Relaxed point defects in ScWN3 (R3c)

Each is one defect in a periodic cell, named by the atoms that it adds and removes. Nearby atoms may have rearranged, and its site needn't be the most stable one. Unless it was free, the lattice is the bulk crystal's, which may come from another functional.

One interstitial Ni atom (N48NiSc16W16), relaxed in r2SCAN with the lattice free:
81
Lattice="5.4232 9.1729 -0.1855 5.3523 -9.1316 0.1767 5.3837 -2.8435 -9.4461" pbc="T T T"
Sc 10.853 -2.877 -9.441
W 10.56 -5.958 -8.849
W 13.455 -1.361 -8.751
W 10.751 3.195 -8.804
W 8.102 -1.427 -8.729
N 8.753 0.26 -7.961
N 9.115 3.03 -7.988
N 11.7 -7.328 -7.944
N 9.005 -6.121 -7.917
N 6 -4.311 -7.857
N 14.581 -2.527 -7.864
N 6.45 -1.57 -7.905
N 11.842 -1.572 -7.904
N 11.804 1.959 -7.94
N 8.649 -8.848 -7.801
N 11.351 -4.296 -7.846
N 9.14 -2.623 -7.814
Sc 8.285 4.875 -7.19
Sc 10.756 0.123 -7.121
Sc 10.672 -8.995 -7.005
Sc 8.028 -4.425 -7.042
Ni 11.808 -5.852 -6.862
W 8.122 1.524 -6.457
W 10.826 -3.034 -6.311
W 5.466 -2.923 -6.313
W 8.066 -7.54 -6.245
N 9.768 1.436 -5.587
N 9.836 5.01 -5.623
N 7.462 -5.856 -5.47
N 7.094 -3.115 -5.49
N 12.491 -3.116 -5.48
N 4.797 -1.287 -5.538
N 10.205 -1.302 -5.535
N 7.057 0.362 -5.536
N 12.45 0.41 -5.533
N 7.547 3.285 -5.55
N 9.717 -7.685 -5.44
N 9.722 -4.187 -5.405
Sc 5.422 -6.02 -4.674
Sc 2.766 -1.437 -4.729
Sc 8.191 -1.429 -4.737
Sc 5.427 3.125 -4.709
W 8.063 4.604 -4.088
W 5.4 0.021 -4.008
W 10.773 0.035 -4.023
W 8.065 -4.538 -3.912
N 3.752 -0.13 -3.198
N 9.138 -0.123 -3.195
N 6.023 1.688 -3.217
N 9.157 3.377 -3.247
N 6.448 4.456 -3.218
N 5.996 -7.446 -3.067
N 6.417 -4.707 -3.124
N 3.301 -2.859 -3.15
N 8.704 -2.869 -3.134
N 6.457 -1.194 -3.122
N 11.846 -1.162 -3.103
N 9.112 -5.77 -3.003
Sc 5.316 -3.009 -2.431
Sc 8.041 1.573 -2.44
Sc 10.718 -2.968 -2.314
Sc 8.007 -7.579 -2.242
W 5.39 3.025 -1.658
W 2.686 -1.57 -1.625
W 8.077 -1.549 -1.597
W 5.369 -6.161 -1.549
N 7.063 2.832 -0.875
N 4.795 4.69 -0.893
N 7.068 6.406 -0.912
N 4.685 -4.465 -0.834
N 7.02 -2.771 -0.753
N 4.383 -1.727 -0.819
N 9.741 -1.694 -0.776
N 2.108 0.121 -0.816
N 7.476 0.133 -0.822
N 4.365 1.777 -0.786
N 9.751 1.807 -0.831
N 7.018 -6.271 -0.718
Sc 8.066 4.546 -0.152
Sc 2.709 4.553 -0.112
Sc 0.073 -0.029 -0.011
